Relaxed structures from a DFT study of Zn on Sn's site in free-standing monolayer SnO

They can include metastable forms and reference structures, such as a clean host or a free molecule. Learned potentials proposed many of the starting structures, and made any amorphous part.

A slab (O50Sn49Zn, charge -1, net moment 1 μB), relaxed in rev-vdW-DF2:
100
Lattice="19.0771 0 0 0 19.0771 0 0 0 18" pbc="T T F"
Sn 17.001 16.992 7.722
Sn 1.771 1.764 7.802
Sn 17.129 1.863 7.766
Sn 1.887 17.088 7.75
Sn 5.65 1.855 7.906
Sn 9.624 1.996 7.927
Sn 13.469 1.984 7.88
Sn 5.562 5.58 7.897
Sn 9.493 5.645 7.888
Sn 1.846 5.686 7.904
Sn 13.468 5.808 7.88
Sn 17.286 5.827 7.896
Sn 9.407 9.375 7.858
Sn 5.674 9.488 7.881
Sn 13.313 9.481 7.876
Sn 1.986 9.648 7.918
Sn 17.272 9.645 7.919
Sn 13.195 13.22 7.868
Sn 9.5 13.322 7.877
Sn 17.124 13.302 7.87
Sn 1.989 13.444 7.868
Sn 5.848 13.444 7.869
Sn 13.295 17.153 7.877
Sn 5.828 17.278 7.893
Sn 9.63 17.304 7.928
O 18.955 16.952 8.701
O 16.995 18.929 8.729
O 17.204 3.875 8.934
O 0.03 13.4 8.943
O 3.888 17.167 8.942
O 1.816 18.914 8.93
O 13.412 0.047 8.976
O 3.674 1.796 8.999
O 18.95 1.796 8.964
O 7.652 1.958 9.003
O 1.791 3.703 8.972
O 7.498 5.59 8.997
O 11.493 5.747 8.96
O 5.596 7.512 9.007
O 1.944 7.695 9.006
O 11.315 9.386 8.982
O 15.286 9.583 8.979
O 9.42 11.301 8.955
O 5.795 11.473 8.962
O 15.102 13.214 8.972
O 3.98 13.472 9.022
O 13.193 15.137 8.97
O 9.58 15.315 8.972
O 5.9 15.374 9.039
O 9.67 0.157 9.132
O 11.593 2.049 9.071
O 15.336 1.957 9.103
O 5.581 3.699 9.138
O 13.506 3.947 9.055
O 3.68 5.621 9.142
O 15.399 5.875 9.06
O 9.418 7.478 9.107
O 13.387 7.666 9.144
O 17.303 7.785 9.1
O 7.52 9.394 9.098
O 0.129 9.699 9.107
O 13.201 11.307 9.103
O 2.046 11.597 9.092
O 11.301 13.225 9.131
O 17.007 15.12 9.073
O 1.978 15.29 9.099
O 15.119 17.018 9.069
O 7.767 17.32 9.112
O 5.744 0.045 9.161
O 9.574 3.853 9.185
O 0.042 5.775 9.17
O 3.864 9.592 9.153
O 17.188 11.5 9.176
O 7.702 13.375 9.155
O 11.485 17.23 9.18
Zn 18.927 18.89 9.791
Sn 19.02 15.34 10.147
Sn 3.64 3.665 10.238
Sn 19.022 3.65 10.19
Sn 11.565 3.909 10.242
Sn 15.394 3.882 10.214
Sn 7.499 7.486 10.228
Sn 11.404 7.568 10.223
Sn 15.348 7.725 10.246
Sn 11.296 11.292 10.218
Sn 7.609 11.385 10.217
Sn 15.193 11.416 10.231
Sn 3.932 11.559 10.231
Sn 15.125 15.139 10.199
Sn 11.404 15.225 10.237
Sn 7.731 15.348 10.245
Sn 3.904 15.353 10.202
Sn 3.642 19 10.189
Sn 15.363 19.011 10.161
Sn 7.68 0.111 10.278
Sn 11.587 0.109 10.265
Sn 7.564 3.775 10.255
Sn 3.769 7.595 10.251
Sn 0.095 7.715 10.271
Sn 0.085 11.598 10.255

A slab (O50Sn49Zn, charge -2), relaxed in r2SCAN+rVV10:
100
Lattice="18.7767 0 0 0 18.7767 0 0 0 18" pbc="T T F"
Sn 1.793 1.947 7.491
Sn 16.984 1.945 7.491
Sn 1.791 16.821 7.493
Sn 16.987 16.821 7.493
Sn 9.389 1.727 7.623
Sn 5.436 1.838 7.604
Sn 13.342 1.837 7.603
Sn 9.39 5.427 7.596
Sn 5.719 5.573 7.581
Sn 13.059 5.574 7.581
Sn 1.919 5.785 7.588
Sn 16.855 5.785 7.589
Sn 1.976 9.381 7.618
Sn 5.845 9.381 7.575
Sn 9.389 9.384 7.571
Sn 12.932 9.384 7.576
Sn 16.801 9.382 7.618
Sn 1.92 12.978 7.589
Sn 16.858 12.978 7.589
Sn 5.716 13.191 7.582
Sn 13.061 13.192 7.582
Sn 9.387 13.339 7.596
Sn 5.434 16.928 7.604
Sn 13.343 16.926 7.604
Sn 9.388 17.035 7.623
O 2.016 18.773 8.28
O 16.762 18.772 8.283
O 0 2.121 8.633
O 9.389 7.384 8.613
O 9.388 11.383 8.614
O 0.001 16.647 8.64
O 7.392 1.756 8.676
O 11.386 1.755 8.676
O 3.881 5.741 8.715
O 14.896 5.742 8.717
O -0.001 5.879 8.653
O 5.853 7.483 8.706
O 12.925 7.485 8.705
O 0 9.381 8.656
O 3.989 9.38 8.69
O 14.788 9.383 8.691
O 5.851 11.28 8.705
O 12.926 11.282 8.706
O 0.001 12.883 8.653
O 3.88 13.023 8.719
O 14.899 13.024 8.717
O 7.391 17.008 8.676
O 11.385 17.007 8.675
O 3.591 2.006 8.809
O 15.185 2.003 8.81
O 9.39 3.521 8.814
O 5.604 3.716 8.759
O 13.174 3.715 8.758
O 1.888 4.017 8.762
O 16.887 4.015 8.76
O 7.58 5.466 8.812
O 11.2 5.466 8.813
O 7.575 13.299 8.812
O 11.199 13.3 8.811
O 1.887 14.748 8.761
O 16.891 14.749 8.76
O 5.6 15.05 8.759
O 13.176 15.049 8.761
O 9.387 15.243 8.816
O 3.588 16.761 8.81
O 15.188 16.76 8.808
O 5.38 18.771 8.796
O 13.396 18.769 8.795
O 1.999 7.619 8.887
O 16.777 7.62 8.887
O 7.671 9.383 8.872
O 11.107 9.384 8.872
O 2 11.142 8.886
O 16.778 11.144 8.886
O 9.389 18.77 8.951
Sn 7.465 3.59 9.928
Sn 11.314 3.589 9.928
Sn -0.001 3.836 9.865
Sn 3.696 3.839 9.928
Sn 15.08 3.837 9.928
Sn 7.626 7.421 9.92
Sn 11.152 7.422 9.92
Sn 3.933 7.543 9.915
Sn 14.844 7.545 9.916
Sn -0.001 7.585 9.935
Sn 0 11.177 9.935
Sn 3.932 11.219 9.916
Sn 14.845 11.221 9.916
Sn 7.624 11.344 9.92
Sn 11.152 11.346 9.92
Sn 0.001 14.928 9.867
Sn 3.694 14.928 9.929
Sn 15.084 14.927 9.928
Sn 7.462 15.175 9.929
Sn 11.313 15.175 9.929
Sn 3.41 18.773 9.85
Sn 7.339 18.771 9.934
Sn 11.438 18.769 9.933
Sn 15.365 18.771 9.851
Zn -0.002 18.77 10.509

A slab (O50Sn49Zn, charge -2), relaxed in rev-vdW-DF2:
100
Lattice="19.0771 0 0 0 19.0771 0 0 0 18" pbc="T T F"
Sn 1.805 1.987 7.317
Sn 17.272 1.984 7.321
Sn 1.807 17.09 7.317
Sn 17.27 17.09 7.32
Sn 9.539 1.748 7.438
Sn 5.493 1.873 7.422
Sn 13.584 1.871 7.424
Sn 9.54 5.492 7.419
Sn 5.824 5.662 7.396
Sn 13.254 5.66 7.397
Sn 1.96 5.915 7.401
Sn 17.115 5.913 7.401
Sn 2.025 9.539 7.433
Sn 5.976 9.537 7.39
Sn 9.539 9.538 7.395
Sn 13.101 9.539 7.389
Sn 17.051 9.54 7.433
Sn 1.962 13.164 7.401
Sn 17.116 13.166 7.402
Sn 5.826 13.415 7.396
Sn 13.251 13.417 7.397
Sn 9.538 13.584 7.418
Sn 5.494 17.206 7.422
Sn 13.582 17.205 7.424
Sn 9.538 17.331 7.437
O 2.067 0 8.073
O 17.012 19.075 8.08
O 9.54 7.487 8.421
O 9.539 11.588 8.42
O 7.492 1.775 8.476
O 11.585 1.774 8.478
O 0.001 2.192 8.489
O 3.963 5.858 8.53
O 15.114 5.856 8.533
O -0.001 6.025 8.45
O 5.981 7.605 8.519
O 13.097 7.605 8.517
O -0.001 9.54 8.451
O 4.091 9.538 8.498
O 14.986 9.54 8.498
O 5.982 11.47 8.518
O 13.095 11.474 8.518
O 0.001 13.055 8.451
O 3.966 13.219 8.531
O 15.113 13.222 8.531
O 0.002 16.882 8.485
O 7.491 17.305 8.477
O 11.584 17.304 8.478
O 5.432 0.002 8.629
O 13.643 0 8.632
O 3.619 2.061 8.647
O 5.683 3.775 8.583
O 13.395 3.773 8.585
O 1.918 4.135 8.586
O 17.158 4.132 8.586
O 7.708 5.532 8.647
O 11.371 5.531 8.648
O 7.708 13.545 8.649
O 11.368 13.546 8.648
O 1.921 14.943 8.588
O 17.158 14.945 8.59
O 5.685 15.303 8.581
O 13.391 15.303 8.585
O 9.537 15.53 8.649
O 3.621 17.017 8.649
O 15.458 2.058 8.651
O 9.539 3.549 8.651
O 2.05 7.767 8.725
O 17.025 7.768 8.723
O 7.818 9.537 8.723
O 11.261 9.538 8.723
O 2.052 11.311 8.725
O 17.025 11.312 8.724
O 15.455 17.016 8.651
O 9.538 0.001 8.791
Sn 3.447 0.001 9.676
Sn 15.628 -0.001 9.68
Sn 0 3.949 9.693
Sn 4.022 7.679 9.74
Sn 15.054 7.68 9.739
Sn 4.023 11.398 9.74
Sn 15.054 11.399 9.739
Sn 0.002 15.129 9.694
Sn 7.442 0.001 9.756
Sn 11.633 0 9.758
Sn 7.575 3.627 9.759
Sn 11.502 3.627 9.76
Sn 3.747 3.926 9.759
Sn 15.331 3.924 9.761
Sn 7.763 7.532 9.754
Sn 11.316 7.532 9.753
Sn -0.001 7.733 9.757
Sn 0 11.346 9.758
Sn 7.763 11.543 9.753
Sn 11.314 11.545 9.753
Sn 3.75 15.152 9.76
Sn 15.328 15.152 9.762
Sn 7.575 15.451 9.758
Sn 11.499 15.45 9.76
Zn -0.001 19.072 10.683
